Relaxed structures from a DFT study of Co at the (21-31) twin boundary in hcp Ru

They can include metastable forms and reference structures, such as a clean host or a free molecule. Learned potentials proposed many of the starting structures, and made any amorphous part.

A slab (CoRu167, net moment 11.9 μB), relaxed in r2SCAN with the first 24 atoms held:
168
Lattice="8.6692 6.1701 0 -6.474 6.1701 0 0 0 36.56" pbc="T T F"
Ru -3.426 5.297 16.71
Ru 1.621 5.297 16.71
Ru 6.669 5.297 16.71
Ru -2.357 2.965 16.772
Ru 2.691 2.965 16.772
Ru 1.265 9.135 16.772
Ru 0.242 3.263 17.549
Ru -1.184 9.433 17.549
Ru 3.864 9.433 17.549
Ru -5.107 6.9 17.895
Ru -0.059 6.9 17.895
Ru 4.989 6.9 17.895
Ru -2.416 6.271 18.692
Ru 2.632 6.271 18.692
Ru 7.679 6.271 18.692
Ru -1.924 2.556 19.03
Ru 3.123 2.556 19.03
Ru 1.697 8.726 19.03
Ru -0.541 4.71 19.712
Ru 4.506 4.71 19.712
Ru 3.08 10.88 19.712
Ru 0.541 2.297 19.809
Ru -0.885 8.467 19.809
Ru 4.162 8.467 19.809
Ru -5.606 5.981 6.496
Ru -0.558 5.981 6.496
Ru 4.489 5.981 6.496
Ru 0.577 3.575 6.623
Ru -0.849 9.746 6.623
Ru 4.198 9.745 6.623
Ru -1.928 3.941 7.256
Ru 3.12 3.94 7.256
Ru 1.693 10.111 7.256
Ru -0.89 1.53 7.42
Ru -2.316 7.701 7.42
Ru 2.731 7.7 7.42
Ru 1.647 1.752 8.11
Ru 0.221 7.922 8.11
Ru 5.269 7.922 8.11
Ru -3.784 5.565 8.198
Ru 1.264 5.565 8.198
Ru 6.311 5.565 8.198
Ru -1.261 5.818 8.943
Ru 3.786 5.818 8.943
Ru 2.36 11.988 8.943
Ru -0.164 3.411 9.081
Ru -1.59 9.581 9.081
Ru 3.458 9.581 9.081
Ru -2.699 3.724 9.815
Ru 2.348 3.724 9.815
Ru 0.922 9.894 9.815
Ru -3.039 7.486 9.978
Ru 2.009 7.486 9.978
Ru 7.056 7.486 9.978
Ru 0.91 1.615 10.702
Ru -0.516 7.785 10.702
Ru 4.531 7.786 10.702
Ru -4.49 5.385 10.828
Ru 0.557 5.385 10.828
Ru 5.605 5.385 10.828
Ru -1.966 5.671 11.558
Ru 3.082 5.671 11.558
Ru 1.656 11.841 11.558
Ru -0.889 3.26 11.707
Ru 4.159 3.26 11.707
Ru 2.733 9.43 11.707
Ru -3.418 3.568 12.402
Ru 1.629 3.568 12.402
Ru 0.203 9.738 12.402
Ru -3.764 7.316 12.571
Ru 1.284 7.316 12.571
Ru 6.331 7.316 12.571
Ru 0.185 1.429 13.315
Ru -1.241 7.599 13.315
Ru 3.806 7.599 13.315
Ru -5.232 5.205 13.444
Ru -0.184 5.205 13.444
Ru 4.864 5.205 13.444
Ru -2.7 5.504 14.168
Ru 2.348 5.504 14.168
Ru 7.396 5.504 14.168
Ru -1.617 3.084 14.281
Ru 3.431 3.084 14.281
Ru 2.005 9.254 14.281
Ru 0.882 3.382 14.972
Ru -0.545 9.552 14.972
Ru 4.503 9.552 14.972
Ru -4.456 7.173 15.224
Ru 0.592 7.173 15.223
Ru 5.639 7.173 15.223
Ru -0.496 1.285 15.956
Ru -0.884 5.069 16.049
Ru 4.164 5.07 16.049
Ru -1.922 7.455 15.956
Ru 3.126 7.455 15.956
Ru 2.737 11.239 16.049
Ru -3.024 4.407 20.519
Ru 2.024 4.406 20.517
Ru 0.598 10.577 20.518
Ru -4.125 6.784 20.627
Ru 0.924 6.785 20.628
Ru 5.971 6.786 20.627
Ru -0.169 0.355 21.377
Ru -1.595 6.526 21.377
Ru 3.453 6.526 21.377
Ru -1.253 2.748 21.594
Ru 3.795 2.748 21.593
Ru 2.369 8.918 21.593
Ru 1.265 2.452 22.278
Ru -0.159 8.624 22.277
Ru 4.888 8.623 22.278
Ru -4.868 4.862 22.372
Ru 0.178 4.861 22.367
Ru 5.227 4.863 22.369
Ru -2.345 4.565 23.115
Ru 2.701 4.566 23.108
Ru 1.277 10.735 23.111
Ru -3.41 6.968 23.262
Ru 1.638 6.969 23.259
Ru 6.684 6.968 23.261
Ru 0.54 0.503 23.983
Ru -0.886 6.674 23.979
Ru 4.16 6.674 23.984
Ru -0.537 2.925 24.159
Ru -1.963 9.095 24.15
Ru 3.084 9.096 24.152
Ru 1.99 2.624 24.855
Ru 0.568 8.79 24.86
Ru 5.611 8.794 24.862
Ru -4.138 5.03 24.997
Ru 0.91 5.029 24.989
Ru 5.962 5.029 24.991
Ru -1.615 4.745 25.734
Ru 3.441 4.74 25.721
Ru 2.012 10.91 25.732
Ru -2.682 7.148 25.863
Ru 2.362 7.133 25.873
Ru 7.412 7.141 25.864
Ru -5.201 6.847 26.584
Ru -0.166 6.847 26.582
Ru 4.892 6.843 26.585
Ru 0.176 3.081 26.734
Ru -1.245 9.254 26.747
Ru 3.802 9.254 26.751
Ru -2.332 2.766 27.474
Ru 2.715 2.77 27.47
Ru 1.281 8.946 27.48
Ru -3.421 5.174 27.626
Ru 1.627 5.192 27.577
Ru 6.673 5.181 27.618
Ru 4.134 4.925 28.339
Ru -0.882 4.912 28.379
Ru 2.725 11.091 28.358
Ru -0.509 1.129 28.457
Ru -1.949 7.283 28.451
Ru 3.103 7.284 28.471
Ru 5.618 7.036 29.141
Ru -4.474 7.063 29.125
Ru 0.566 7.06 29.133
Co 0.89 3.256 29.274
Ru 4.573 9.445 29.297
Ru -0.492 9.469 29.312
Ru -1.628 2.932 29.947
Ru 3.433 2.956 29.918
Ru 2.006 9.113 29.936
Ru 2.241 5.247 30.03
Ru -2.714 5.339 30.07
Ru 7.375 5.343 30.068

A slab (Ru168, net moment 9.3 μB), relaxed in r2SCAN with the first 24 atoms held:
168
Lattice="8.6692 6.1701 0 -6.474 6.1701 0 0 0 36.56" pbc="T T F"
Ru -3.426 5.297 16.71
Ru 1.621 5.297 16.71
Ru 6.669 5.297 16.71
Ru -2.357 2.965 16.772
Ru 2.691 2.965 16.772
Ru 1.265 9.135 16.772
Ru 0.242 3.263 17.549
Ru -1.184 9.433 17.549
Ru 3.864 9.433 17.549
Ru -5.107 6.9 17.895
Ru -0.059 6.9 17.895
Ru 4.989 6.9 17.895
Ru -2.416 6.271 18.692
Ru 2.632 6.271 18.692
Ru 7.679 6.271 18.692
Ru -1.924 2.556 19.03
Ru 3.123 2.556 19.03
Ru 1.697 8.726 19.03
Ru -0.541 4.71 19.712
Ru 4.506 4.71 19.712
Ru 3.08 10.88 19.712
Ru 0.541 2.297 19.809
Ru -0.885 8.467 19.809
Ru 4.162 8.467 19.809
Ru -5.607 5.982 6.496
Ru -0.559 5.982 6.496
Ru 4.488 5.982 6.496
Ru 0.576 3.576 6.623
Ru -0.851 9.746 6.623
Ru 4.197 9.746 6.623
Ru -1.929 3.941 7.256
Ru 3.119 3.941 7.256
Ru 1.692 10.111 7.256
Ru -0.891 1.531 7.42
Ru -2.317 7.701 7.42
Ru 2.73 7.701 7.42
Ru 1.646 1.753 8.11
Ru 0.22 7.923 8.11
Ru 5.268 7.923 8.11
Ru -3.785 5.565 8.198
Ru 1.263 5.565 8.198
Ru 6.31 5.565 8.198
Ru -1.262 5.819 8.943
Ru 3.785 5.819 8.943
Ru 2.359 11.989 8.943
Ru -0.165 3.411 9.081
Ru -1.591 9.581 9.081
Ru 3.457 9.581 9.081
Ru -2.7 3.725 9.815
Ru 2.347 3.725 9.815
Ru 0.921 9.895 9.815
Ru -3.04 7.487 9.978
Ru 2.008 7.487 9.978
Ru 7.055 7.487 9.978
Ru 0.909 1.616 10.702
Ru -0.517 7.786 10.702
Ru 4.531 7.786 10.702
Ru -4.491 5.386 10.828
Ru 0.556 5.386 10.828
Ru 5.604 5.386 10.828
Ru -1.967 5.671 11.559
Ru 3.081 5.671 11.559
Ru 1.655 11.841 11.559
Ru -0.89 3.261 11.707
Ru 4.158 3.261 11.707
Ru 2.732 9.431 11.707
Ru -3.419 3.569 12.402
Ru 1.629 3.568 12.402
Ru 0.202 9.739 12.402
Ru -3.765 7.316 12.572
Ru 1.283 7.316 12.572
Ru 6.331 7.316 12.572
Ru 0.184 1.429 13.315
Ru -1.242 7.599 13.315
Ru 3.806 7.599 13.315
Ru -5.232 5.206 13.444
Ru -0.185 5.205 13.444
Ru 4.863 5.206 13.444
Ru -2.7 5.505 14.168
Ru 2.348 5.505 14.168
Ru 7.395 5.505 14.168
Ru -1.617 3.084 14.281
Ru 3.431 3.084 14.281
Ru 2.004 9.254 14.281
Ru 0.881 3.383 14.972
Ru -0.545 9.553 14.972
Ru 4.503 9.553 14.972
Ru -4.456 7.173 15.224
Ru 0.592 7.173 15.223
Ru 5.639 7.173 15.223
Ru -0.496 1.285 15.956
Ru -0.884 5.07 16.049
Ru 4.163 5.07 16.049
Ru -1.922 7.455 15.956
Ru 3.125 7.455 15.956
Ru 2.737 11.24 16.049
Ru -3.024 4.407 20.518
Ru 2.023 4.407 20.518
Ru 0.597 10.577 20.518
Ru -4.125 6.786 20.627
Ru 0.923 6.786 20.627
Ru 5.97 6.786 20.627
Ru -0.17 0.355 21.377
Ru -1.596 6.525 21.377
Ru 3.452 6.526 21.377
Ru -1.254 2.749 21.593
Ru 3.794 2.749 21.593
Ru 2.368 8.919 21.593
Ru 1.266 2.454 22.278
Ru -0.16 8.624 22.278
Ru 4.887 8.624 22.278
Ru -4.87 4.862 22.37
Ru 0.178 4.862 22.37
Ru 5.226 4.862 22.37
Ru -2.346 4.566 23.112
Ru 2.702 4.566 23.112
Ru 1.275 10.736 23.112
Ru -3.411 6.968 23.261
Ru 1.637 6.968 23.261
Ru 6.684 6.968 23.261
Ru 0.538 0.504 23.982
Ru -0.888 6.674 23.982
Ru 4.16 6.674 23.982
Ru -0.539 2.925 24.153
Ru -1.965 9.095 24.153
Ru 3.083 9.095 24.153
Ru 1.989 2.623 24.86
Ru 0.563 8.793 24.86
Ru 5.611 8.793 24.86
Ru -4.138 5.031 24.992
Ru 0.909 5.031 24.992
Ru 5.957 5.031 24.992
Ru -1.614 4.742 25.731
Ru 3.434 4.742 25.732
Ru 2.008 10.912 25.731
Ru -2.683 7.146 25.862
Ru 2.365 7.145 25.862
Ru 7.412 7.145 25.863
Ru -5.207 6.845 26.582
Ru -0.159 6.845 26.582
Ru 4.889 6.845 26.582
Ru 0.179 3.086 26.747
Ru -1.247 9.255 26.747
Ru 3.8 9.255 26.748
Ru -2.334 2.771 27.48
Ru 2.715 2.772 27.48
Ru 1.288 8.942 27.481
Ru -3.431 5.178 27.616
Ru 1.617 5.179 27.616
Ru 6.665 5.179 27.616
Ru -0.905 4.925 28.36
Ru 4.143 4.924 28.36
Ru -1.947 7.283 28.449
Ru 2.716 11.095 28.359
Ru -0.52 1.114 28.45
Ru 3.1 7.283 28.45
Ru -4.485 7.058 29.141
Ru 0.564 7.058 29.142
Ru 5.612 7.058 29.142
Ru 0.949 3.299 29.302
Ru -0.477 9.469 29.304
Ru 4.572 9.469 29.303
Ru -1.596 2.934 29.938
Ru 3.453 2.934 29.939
Ru 2.026 9.105 29.937
Ru -2.728 5.342 30.064
Ru 2.319 5.341 30.064
Ru 7.369 5.342 30.064

A slab (Ru168, net moment 3.1 μB), relaxed in r2SCAN with the first 24 atoms held:
168
Lattice="8.6692 6.1701 0 -6.474 6.1701 0 0 0 36.56" pbc="T T F"
Ru -3.426 5.297 16.71
Ru 1.621 5.297 16.71
Ru 6.669 5.297 16.71
Ru -2.357 2.965 16.772
Ru 2.691 2.965 16.772
Ru 1.265 9.135 16.772
Ru 0.242 3.263 17.549
Ru -1.184 9.433 17.549
Ru 3.864 9.433 17.549
Ru -5.107 6.9 17.895
Ru -0.059 6.9 17.895
Ru 4.989 6.9 17.895
Ru -2.416 6.271 18.692
Ru 2.632 6.271 18.692
Ru 7.679 6.271 18.692
Ru -1.925 2.556 19.03
Ru 3.123 2.556 19.03
Ru 1.697 8.726 19.03
Ru -0.541 4.71 19.712
Ru 4.506 4.71 19.712
Ru 3.08 10.88 19.712
Ru 0.541 2.297 19.809
Ru -0.886 8.467 19.809
Ru 4.162 8.467 19.809
Ru -5.609 5.988 6.494
Ru -0.56 5.984 6.496
Ru 4.49 5.985 6.494
Ru 0.568 3.568 6.616
Ru -0.846 9.749 6.622
Ru 4.199 9.741 6.617
Ru -1.928 3.945 7.255
Ru 3.121 3.942 7.256
Ru 1.694 10.115 7.254
Ru -0.901 1.529 7.424
Ru -2.319 7.7 7.419
Ru 2.723 7.699 7.422
Ru 1.646 1.754 8.111
Ru 0.218 7.92 8.11
Ru 5.265 7.922 8.114
Ru -3.785 5.567 8.197
Ru 1.265 5.563 8.196
Ru 6.312 5.565 8.198
Ru -1.262 5.82 8.944
Ru 3.785 5.819 8.942
Ru 2.359 11.989 8.943
Ru -0.166 3.413 9.081
Ru -1.591 9.58 9.081
Ru 3.456 9.583 9.081
Ru -2.703 3.725 9.814
Ru 2.346 3.725 9.814
Ru 0.92 9.895 9.815
Ru -3.04 7.487 9.978
Ru 2.008 7.486 9.976
Ru 7.056 7.487 9.978
Ru 0.91 1.617 10.701
Ru -0.517 7.786 10.703
Ru 4.53 7.786 10.702
Ru -4.491 5.386 10.828
Ru 0.556 5.385 10.828
Ru 5.604 5.386 10.828
Ru -1.967 5.672 11.558
Ru 3.081 5.672 11.558
Ru 1.655 11.841 11.558
Ru -0.89 3.261 11.705
Ru 4.158 3.261 11.706
Ru 2.732 9.431 11.706
Ru -3.419 3.569 12.402
Ru 1.629 3.569 12.401
Ru 0.203 9.738 12.401
Ru -3.765 7.316 12.571
Ru 1.283 7.316 12.572
Ru 6.33 7.316 12.572
Ru 0.184 1.43 13.315
Ru -1.242 7.6 13.315
Ru 3.805 7.6 13.315
Ru -5.232 5.206 13.444
Ru -0.184 5.206 13.443
Ru 4.863 5.206 13.444
Ru -2.7 5.505 14.167
Ru 2.348 5.505 14.168
Ru 7.395 5.505 14.167
Ru -1.617 3.085 14.281
Ru 3.431 3.085 14.281
Ru 2.004 9.255 14.281
Ru 0.881 3.383 14.972
Ru -0.545 9.553 14.972
Ru 4.503 9.553 14.972
Ru -4.456 7.174 15.223
Ru 0.592 7.173 15.223
Ru 5.639 7.173 15.223
Ru -0.496 1.285 15.956
Ru -0.884 5.07 16.049
Ru 4.164 5.07 16.049
Ru -1.922 7.455 15.956
Ru 3.125 7.455 15.956
Ru 2.737 11.24 16.049
Ru -3.024 4.407 20.518
Ru 2.024 4.407 20.519
Ru 0.597 10.577 20.519
Ru -4.125 6.786 20.627
Ru 0.923 6.786 20.627
Ru 5.971 6.786 20.627
Ru -0.169 0.356 21.378
Ru -1.596 6.526 21.378
Ru 3.452 6.526 21.378
Ru -1.254 2.749 21.593
Ru 3.794 2.749 21.593
Ru 2.368 8.919 21.593
Ru 1.266 2.454 22.279
Ru -0.16 8.624 22.278
Ru 4.888 8.624 22.279
Ru -4.869 4.862 22.371
Ru 0.179 4.862 22.371
Ru 5.226 4.862 22.371
Ru -2.346 4.566 23.112
Ru 2.702 4.566 23.112
Ru 1.276 10.736 23.112
Ru -3.412 6.968 23.261
Ru 1.636 6.968 23.262
Ru 6.684 6.968 23.262
Ru 0.538 0.504 23.982
Ru -0.888 6.674 23.982
Ru 4.16 6.674 23.983
Ru -0.538 2.925 24.154
Ru -1.965 9.095 24.153
Ru 3.083 9.095 24.153
Ru 1.99 2.623 24.861
Ru 0.563 8.793 24.861
Ru 5.611 8.793 24.861
Ru -4.138 5.031 24.992
Ru 0.91 5.03 24.992
Ru 5.958 5.031 24.992
Ru -1.613 4.742 25.731
Ru 3.435 4.742 25.732
Ru 2.008 10.912 25.731
Ru -2.683 7.145 25.863
Ru 2.366 7.146 25.863
Ru 7.413 7.145 25.862
Ru -5.206 6.844 26.584
Ru -0.158 6.845 26.582
Ru 4.89 6.846 26.583
Ru 0.178 3.086 26.747
Ru -1.25 9.256 26.749
Ru 3.8 9.256 26.749
Ru -2.333 2.771 27.479
Ru 2.714 2.773 27.48
Ru 1.287 8.943 27.48
Ru -3.43 5.178 27.617
Ru 1.618 5.178 27.616
Ru 6.665 5.179 27.616
Ru -0.522 1.111 28.45
Ru -0.902 4.924 28.359
Ru 4.144 4.926 28.361
Ru -1.949 7.282 28.445
Ru 3.101 7.285 28.449
Ru 2.72 11.092 28.362
Ru -4.491 7.056 29.141
Ru 0.554 7.056 29.138
Ru 5.611 7.057 29.144
Ru 0.953 3.303 29.305
Ru -0.475 9.473 29.303
Ru 4.575 9.469 29.302
Ru -1.59 2.937 29.939
Ru 3.455 2.93 29.944
Ru 2.019 9.097 29.945
Ru -2.723 5.345 30.066
Ru 2.32 5.348 30.066
Ru 7.37 5.344 30.065

A slab (CoRu167, net moment 4.1 μB), relaxed in r2SCAN with the first 24 atoms held:
168
Lattice="8.6692 6.1701 0 -6.474 6.1701 0 0 0 36.56" pbc="T T F"
Ru -3.426 5.297 16.71
Ru 1.621 5.297 16.71
Ru 6.669 5.297 16.71
Ru -2.357 2.965 16.772
Ru 2.691 2.965 16.772
Ru 1.265 9.135 16.772
Ru 0.242 3.263 17.549
Ru -1.184 9.433 17.549
Ru 3.864 9.433 17.549
Ru -5.107 6.9 17.895
Ru -0.059 6.9 17.895
Ru 4.989 6.9 17.895
Ru -2.416 6.271 18.692
Ru 2.632 6.271 18.692
Ru 7.679 6.271 18.692
Ru -1.924 2.556 19.03
Ru 3.123 2.556 19.03
Ru 1.697 8.726 19.03
Ru -0.541 4.71 19.712
Ru 4.506 4.71 19.712
Ru 3.08 10.88 19.712
Ru 0.541 2.297 19.809
Ru -0.885 8.467 19.809
Ru 4.162 8.467 19.809
Ru -5.609 5.988 6.494
Ru -0.56 5.984 6.496
Ru 4.49 5.985 6.494
Ru 0.568 3.568 6.617
Ru -0.845 9.748 6.623
Ru 4.199 9.741 6.618
Ru -1.928 3.945 7.256
Ru 3.121 3.941 7.256
Ru 1.694 10.115 7.254
Ru -0.901 1.529 7.424
Ru -2.319 7.7 7.419
Ru 2.723 7.699 7.422
Ru 1.646 1.754 8.111
Ru 0.218 7.919 8.11
Ru 5.265 7.921 8.114
Ru -3.785 5.567 8.197
Ru 1.265 5.562 8.196
Ru 6.312 5.564 8.198
Ru -1.263 5.819 8.944
Ru 3.785 5.819 8.943
Ru 2.359 11.989 8.943
Ru -0.166 3.413 9.081
Ru -1.591 9.58 9.081
Ru 3.456 9.583 9.081
Ru -2.703 3.725 9.814
Ru 2.346 3.725 9.814
Ru 0.92 9.895 9.815
Ru -3.04 7.487 9.978
Ru 2.007 7.486 9.977
Ru 7.056 7.487 9.978
Ru 0.91 1.617 10.701
Ru -0.517 7.786 10.703
Ru 4.53 7.786 10.702
Ru -4.491 5.386 10.828
Ru 0.556 5.385 10.828
Ru 5.604 5.386 10.828
Ru -1.967 5.671 11.559
Ru 3.081 5.671 11.559
Ru 1.655 11.841 11.559
Ru -0.89 3.261 11.706
Ru 4.158 3.261 11.706
Ru 2.732 9.43 11.706
Ru -3.419 3.569 12.402
Ru 1.629 3.568 12.402
Ru 0.202 9.738 12.401
Ru -3.765 7.316 12.571
Ru 1.283 7.316 12.572
Ru 6.33 7.316 12.572
Ru 0.184 1.429 13.315
Ru -1.242 7.599 13.315
Ru 3.805 7.599 13.315
Ru -5.233 5.205 13.444
Ru -0.184 5.205 13.444
Ru 4.863 5.206 13.444
Ru -2.7 5.505 14.167
Ru 2.348 5.504 14.168
Ru 7.395 5.505 14.167
Ru -1.617 3.084 14.281
Ru 3.431 3.084 14.281
Ru 2.004 9.254 14.281
Ru 0.881 3.383 14.972
Ru -0.545 9.553 14.972
Ru 4.503 9.553 14.971
Ru -4.456 7.173 15.223
Ru 0.592 7.173 15.223
Ru 5.639 7.173 15.223
Ru -0.496 1.285 15.956
Ru -0.885 5.07 16.049
Ru 4.163 5.069 16.049
Ru -1.922 7.455 15.957
Ru 3.125 7.455 15.956
Ru 2.737 11.24 16.049
Ru -3.025 4.407 20.518
Ru 2.024 4.407 20.519
Ru 0.597 10.577 20.518
Ru -4.125 6.785 20.628
Ru 0.923 6.785 20.627
Ru 5.971 6.785 20.626
Ru -0.168 0.356 21.38
Ru -1.596 6.525 21.377
Ru 3.452 6.525 21.378
Ru -1.254 2.749 21.593
Ru 3.794 2.748 21.593
Ru 2.369 8.919 21.593
Ru 1.266 2.453 22.277
Ru -0.16 8.624 22.277
Ru 4.888 8.623 22.278
Ru -4.869 4.862 22.369
Ru 0.178 4.861 22.37
Ru 5.227 4.862 22.37
Ru -2.346 4.565 23.111
Ru 2.701 4.565 23.111
Ru 1.276 10.736 23.111
Ru -3.411 6.971 23.264
Ru 1.636 6.969 23.262
Ru 6.684 6.968 23.261
Ru 0.538 0.503 23.981
Ru -0.889 6.673 23.983
Ru 4.162 6.677 23.98
Ru -0.535 2.925 24.154
Ru -1.962 9.092 24.151
Ru 3.083 9.095 24.153
Ru 1.992 2.622 24.879
Ru 0.564 8.795 24.861
Ru 5.61 8.793 24.86
Ru -4.137 5.031 24.992
Ru 0.909 5.031 24.99
Ru 5.956 5.03 24.991
Ru -1.613 4.743 25.732
Ru 3.439 4.742 25.725
Ru 2.007 10.91 25.728
Ru -2.68 7.143 25.867
Ru 2.362 7.145 25.863
Ru 7.412 7.144 25.86
Ru -5.205 6.843 26.591
Ru -0.162 6.847 26.58
Ru 4.888 6.838 26.588
Ru 0.17 3.082 26.747
Ru -1.251 9.26 26.744
Ru 3.799 9.252 26.746
Ru 2.709 2.784 27.444
Ru -2.335 2.772 27.478
Ru 1.29 8.946 27.477
Ru -3.43 5.175 27.614
Ru 1.618 5.184 27.594
Ru 6.667 5.177 27.62
Ru -0.53 1.113 28.447
Ru -0.898 4.923 28.36
Ru 4.142 4.922 28.355
Ru 2.724 11.099 28.356
Ru -1.938 7.297 28.471
Ru 3.106 7.278 28.452
Ru -4.504 7.055 29.136
Ru 0.568 7.053 29.141
Ru 5.61 7.056 29.145
Ru 0.971 3.322 29.307
Ru -0.451 9.452 29.28
Ru 4.574 9.471 29.305
Ru -1.595 2.935 29.942
Co 3.476 2.966 29.871
Ru 2.046 9.107 29.941
Ru -2.732 5.344 30.06
Ru 2.261 5.3 30.057
Ru 7.38 5.34 30.067

A slab (CoRu167, net moment 4.6 μB), relaxed in r2SCAN with the first 24 atoms held:
168
Lattice="8.6692 6.1701 0 -6.474 6.1701 0 0 0 36.56" pbc="T T F"
Ru -3.426 5.297 16.71
Ru 1.621 5.297 16.71
Ru 6.669 5.297 16.71
Ru -2.357 2.965 16.772
Ru 2.691 2.965 16.772
Ru 1.265 9.135 16.772
Ru 0.242 3.263 17.549
Ru -1.184 9.433 17.549
Ru 3.864 9.433 17.549
Ru -5.107 6.9 17.895
Ru -0.059 6.9 17.895
Ru 4.989 6.9 17.895
Ru -2.416 6.271 18.692
Ru 2.632 6.271 18.692
Ru 7.679 6.271 18.692
Ru -1.924 2.556 19.03
Ru 3.123 2.556 19.03
Ru 1.697 8.726 19.03
Ru -0.541 4.71 19.712
Ru 4.506 4.71 19.712
Ru 3.08 10.88 19.712
Ru 0.541 2.297 19.809
Ru -0.885 8.467 19.809
Ru 4.162 8.467 19.809
Ru -5.605 5.985 6.494
Ru -0.562 5.988 6.494
Ru 4.488 5.984 6.496
Ru 0.577 3.571 6.618
Ru -0.858 9.738 6.617
Ru 4.202 9.748 6.623
Ru -1.927 3.945 7.254
Ru 3.12 3.945 7.256
Ru 1.695 10.111 7.256
Ru -0.899 1.529 7.422
Ru -2.327 7.699 7.425
Ru 2.729 7.7 7.419
Ru 1.644 1.751 8.115
Ru 0.22 7.924 8.111
Ru 5.266 7.919 8.11
Ru -3.783 5.564 8.198
Ru 1.263 5.567 8.197
Ru 6.313 5.562 8.196
Ru -1.263 5.818 8.943
Ru 3.785 5.819 8.944
Ru 2.359 11.989 8.943
Ru -0.166 3.413 9.081
Ru -1.593 9.583 9.081
Ru 3.457 9.58 9.082
Ru -2.701 3.725 9.815
Ru 2.345 3.725 9.814
Ru 0.92 9.895 9.814
Ru -3.04 7.486 9.979
Ru 2.008 7.487 9.978
Ru 7.055 7.485 9.977
Ru 0.909 1.616 10.702
Ru -0.517 7.787 10.702
Ru 4.531 7.786 10.703
Ru -4.491 5.386 10.828
Ru 0.557 5.386 10.828
Ru 5.604 5.385 10.828
Ru -1.967 5.671 11.559
Ru 3.081 5.671 11.559
Ru 1.654 11.841 11.559
Ru -0.889 3.26 11.706
Ru 4.158 3.261 11.706
Ru 2.732 9.431 11.706
Ru -3.419 3.568 12.401
Ru 1.629 3.568 12.402
Ru 0.202 9.738 12.402
Ru -3.765 7.316 12.572
Ru 1.283 7.316 12.571
Ru 6.33 7.316 12.572
Ru 0.184 1.429 13.315
Ru -1.242 7.599 13.315
Ru 3.805 7.599 13.315
Ru -5.232 5.205 13.444
Ru -0.185 5.205 13.444
Ru 4.863 5.205 13.444
Ru -2.7 5.505 14.168
Ru 2.347 5.504 14.167
Ru 7.395 5.504 14.168
Ru -1.617 3.084 14.281
Ru 3.431 3.084 14.281
Ru 2.004 9.254 14.281
Ru 0.881 3.383 14.972
Ru -0.545 9.553 14.972
Ru 4.503 9.552 14.972
Ru -4.456 7.173 15.223
Ru 0.592 7.173 15.223
Ru 5.639 7.173 15.223
Ru -0.496 1.285 15.957
Ru -0.884 5.069 16.049
Ru 4.163 5.07 16.049
Ru -1.922 7.455 15.956
Ru 3.125 7.455 15.956
Ru 2.737 11.239 16.049
Ru -3.024 4.407 20.519
Ru 2.024 4.407 20.52
Ru 0.597 10.576 20.518
Ru -4.124 6.786 20.628
Ru 0.923 6.786 20.63
Ru 5.971 6.785 20.627
Ru -0.169 0.356 21.377
Ru -1.595 6.526 21.378
Ru 3.453 6.526 21.378
Ru -1.253 2.75 21.593
Ru 3.794 2.749 21.593
Ru 2.368 8.918 21.593
Ru 1.265 2.455 22.278
Ru -0.159 8.624 22.279
Ru 4.888 8.624 22.277
Ru -4.869 4.861 22.372
Ru 0.177 4.86 22.369
Ru 5.226 4.862 22.369
Ru -2.346 4.566 23.112
Ru 2.7 4.567 23.113
Ru 1.276 10.737 23.109
Ru -3.411 6.969 23.26
Ru 1.637 6.968 23.262
Ru 6.685 6.969 23.261
Ru 0.539 0.504 23.98
Ru -0.885 6.672 23.984
Ru 4.159 6.674 23.981
Ru -0.539 2.928 24.15
Ru -1.963 9.095 24.152
Ru 3.084 9.097 24.15
Ru 1.99 2.623 24.859
Ru 0.565 8.792 24.86
Ru 5.611 8.794 24.861
Ru -4.139 5.029 24.992
Ru 0.916 5.034 25.012
Ru 5.96 5.031 24.991
Ru -1.616 4.744 25.733
Ru 3.439 4.742 25.731
Ru 2.011 10.909 25.731
Ru -2.682 7.147 25.863
Ru 2.37 7.142 25.874
Ru 7.41 7.142 25.862
Ru -5.203 6.845 26.581
Ru 4.891 6.846 26.579
Ru -0.164 6.853 26.591
Ru 0.174 3.084 26.747
Ru -1.248 9.254 26.748
Ru 3.797 9.251 26.749
Ru -2.337 2.776 27.477
Ru 2.71 2.776 27.465
Ru 1.284 8.944 27.484
Ru -3.428 5.177 27.616
Ru 1.606 5.168 27.586
Ru 6.669 5.183 27.609
Ru -0.514 1.123 28.448
Ru -0.9 4.926 28.359
Ru 4.159 4.909 28.354
Ru 2.715 11.097 28.356
Ru -1.958 7.29 28.453
Ru 3.107 7.277 28.461
Ru -4.483 7.043 29.139
Ru 0.554 7.065 29.139
Ru 5.606 7.055 29.134
Ru 0.938 3.263 29.295
Ru -0.484 9.486 29.307
Ru 4.575 9.467 29.301
Ru 3.438 2.936 29.929
Ru 2.021 9.117 29.933
Ru -1.608 2.923 29.95
Co 2.287 5.341 30.002
Ru -2.721 5.347 30.066
Ru 7.368 5.354 30.067
